Relaxed surfaces of Bi12SnO20 (I23)

Miller indices refer to the conventional cell with roughly a = 10.2 Å. A slab's termination, or an adsorbate's site, needn't be the most stable one. Unless it was free, the lattice is the bulk crystal's, which may come from another functional.

A (110) slab (12 Bi, 20 O and 1 Sn atoms), relaxed in RPBE with the first 13 atoms held:
33
Lattice="9.1713 0 0 -3.0571 8.6467 0 0 0 21.9695" pbc="T T F"
Bi 2.099 0.871 9.498
Bi 6.218 6.218 9.773
Bi 6.218 2.327 9.949
O -0.86 6.969 10.198
O 3.726 2.431 10.985
O 1.05 4.323 10.985
Sn 3.057 4.323 10.985
O 6.56 4.323 10.985
O 1.889 7.626 10.985
O 6.857 1.512 11.771
Bi 0.121 6.638 12.02
Bi 3.79 7.935 12.196
Bi 0.121 2.269 12.471
Bi 8.58 1.048 7.536
O 1.226 2.34 7.863
O -2.442 8.229 8.348
O 7.19 4.909 8.403
O 3.83 0.468 8.455
Bi 0.116 4.252 8.792
Bi 2.155 7.459 8.818
O 6.837 0.166 8.855
O 8.318 2.391 9.332
O 3.628 5.406 9.419
O 3.887 5.223 12.551
O -0.519 8.64 12.638
O -2.122 6.501 13.114
Bi 3.97 1.526 13.178
Bi 6.314 4.518 13.151
O -0.835 3.767 13.515
O 8.573 0.44 13.622
O 2.232 8.415 13.566
O 1.798 1.936 14.106
Bi -1.872 8.438 14.433

A (110) slab (12 Bi, 20 O and 1 Sn atoms), relaxed in RPBE with the first 19 atoms held:
33
Lattice="9.1713 0 0 -3.0571 8.6467 0 0 0 21.9695" pbc="T T F"
Bi 8.58 1.048 6.286
O 1.226 2.34 6.613
O -2.442 8.229 7.098
O 3.83 0.468 7.205
O 7.19 4.909 7.153
Bi 0.116 4.252 7.542
O 6.837 0.166 7.605
Bi 2.155 7.459 7.568
O 8.318 2.391 8.082
Bi 2.099 0.871 8.248
O 3.628 5.406 8.169
Bi 6.218 6.218 8.523
Bi 6.218 2.327 8.699
O -0.86 6.969 8.948
O 3.726 2.431 9.735
O 1.05 4.323 9.735
Sn 3.057 4.323 9.735
O 6.56 4.323 9.735
O 1.889 7.626 9.735
O 6.825 1.513 10.593
Bi 0.102 6.624 10.786
Bi 3.521 8.055 11.333
O 2.396 0.006 11.392
O 3.796 5.172 11.37
Bi -0.142 2.308 11.489
O -2.262 6.536 11.788
Bi 6.13 4.573 11.895
Bi 3.692 1.641 12.03
O -1.044 3.817 12.523
O 8.422 0.471 12.64
O 1.912 8.556 12.57
O 1.689 1.864 13.055
Bi -1.954 8.341 13.221

A (110) slab with H added as an adsorbate (12 Bi, 1 H, 20 O and 1 Sn atoms, net moment 0.4 μB), relaxed in RPBE with the first 19 atoms held:
34
Lattice="9.1713 0 0 -3.0571 8.6467 0 0 0 21.9695" pbc="T T F"
Bi 8.58 1.048 6.286
O 1.226 2.34 6.613
O -2.442 8.229 7.098
O 3.83 0.468 7.205
O 7.19 4.909 7.153
Bi 0.116 4.252 7.542
O 6.837 0.166 7.605
Bi 2.155 7.459 7.568
O 8.318 2.391 8.082
Bi 2.099 0.871 8.248
O 3.628 5.406 8.169
Bi 6.218 6.218 8.523
Bi 6.218 2.327 8.699
O -0.86 6.969 8.948
O 3.726 2.431 9.735
O 1.05 4.323 9.735
Sn 3.057 4.323 9.735
O 6.56 4.323 9.735
O 1.889 7.626 9.735
O 6.824 1.573 10.638
Bi 0.066 6.549 10.804
Bi 3.645 7.626 11.125
Bi -0.283 2.129 11.234
O 3.664 5.38 11.363
O -0.611 8.638 11.65
Bi 6.199 4.415 11.907
O -2.22 6.433 11.923
Bi 4.174 1.331 12.113
O -0.971 3.742 12.343
O 2.16 8.119 12.528
O 8.723 0.6 12.769
Bi -1.859 8.133 13.368
O 2.726 1.382 13.893
H 3.013 1.712 14.759

A (110) slab with H added as an adsorbate (12 Bi, 1 H, 20 O and 1 Sn atoms, net moment 1 μB), relaxed in RPBE with the first 19 atoms held:
34
Lattice="9.1713 0 0 -3.0571 8.6467 0 0 0 21.9695" pbc="T T F"
Bi 8.58 1.048 6.286
O 1.226 2.34 6.613
O -2.442 8.229 7.098
O 3.83 0.468 7.205
O 7.19 4.909 7.153
Bi 0.116 4.252 7.542
O 6.837 0.166 7.605
Bi 2.155 7.459 7.568
O 8.318 2.391 8.082
Bi 2.099 0.871 8.248
O 3.628 5.406 8.169
Bi 6.218 6.218 8.523
Bi 6.218 2.327 8.699
O -0.86 6.969 8.948
O 3.726 2.431 9.735
O 1.05 4.323 9.735
Sn 3.057 4.323 9.735
O 6.56 4.323 9.735
O 1.889 7.626 9.735
O 6.857 1.514 10.58
Bi 0.114 6.605 10.786
Bi 3.781 7.798 10.995
O 3.816 5.357 11.29
Bi -0.243 2.184 11.506
O -0.586 8.61 11.646
O -2.207 6.446 11.818
Bi 6.142 4.492 11.882
Bi 3.276 1.936 12.182
O 8.36 0.252 12.589
O -1.11 3.711 12.564
O 2.395 7.967 12.607
O 1.412 1.76 13.309
Bi -2.028 8.195 13.316
H 2.91 8.345 13.343

A (110) slab (12 Bi, 20 O and 1 Sn atoms), relaxed in RPBE with the first 19 atoms held:
33
Lattice="9.1713 0 0 -3.0571 8.6467 0 0 0 21.9695" pbc="T T F"
Bi 8.58 1.048 6.286
O 1.226 2.34 6.613
O -2.442 8.229 7.098
O 3.83 0.468 7.205
O 7.19 4.909 7.153
Bi 0.116 4.252 7.542
O 6.837 0.166 7.605
Bi 2.155 7.459 7.568
O 8.318 2.391 8.082
Bi 2.099 0.871 8.248
O 3.628 5.406 8.169
Bi 6.218 6.218 8.523
Bi 6.218 2.327 8.699
O -0.86 6.969 8.948
O 3.726 2.431 9.735
O 1.05 4.323 9.735
Sn 3.057 4.323 9.735
O 6.56 4.323 9.735
O 1.889 7.626 9.735
O 6.866 1.493 10.587
Bi 0.074 6.602 10.799
O 3.768 5.269 11.343
Bi 3.509 7.947 11.303
O -0.682 8.63 11.389
Bi -0.223 2.241 11.457
O -2.232 6.498 11.804
Bi 6.119 4.563 11.891
Bi 3.716 1.569 12.049
O -1.097 3.749 12.516
O 1.898 8.435 12.552
O 8.444 0.448 12.671
O 1.806 1.791 13.153
Bi -1.932 8.337 13.269
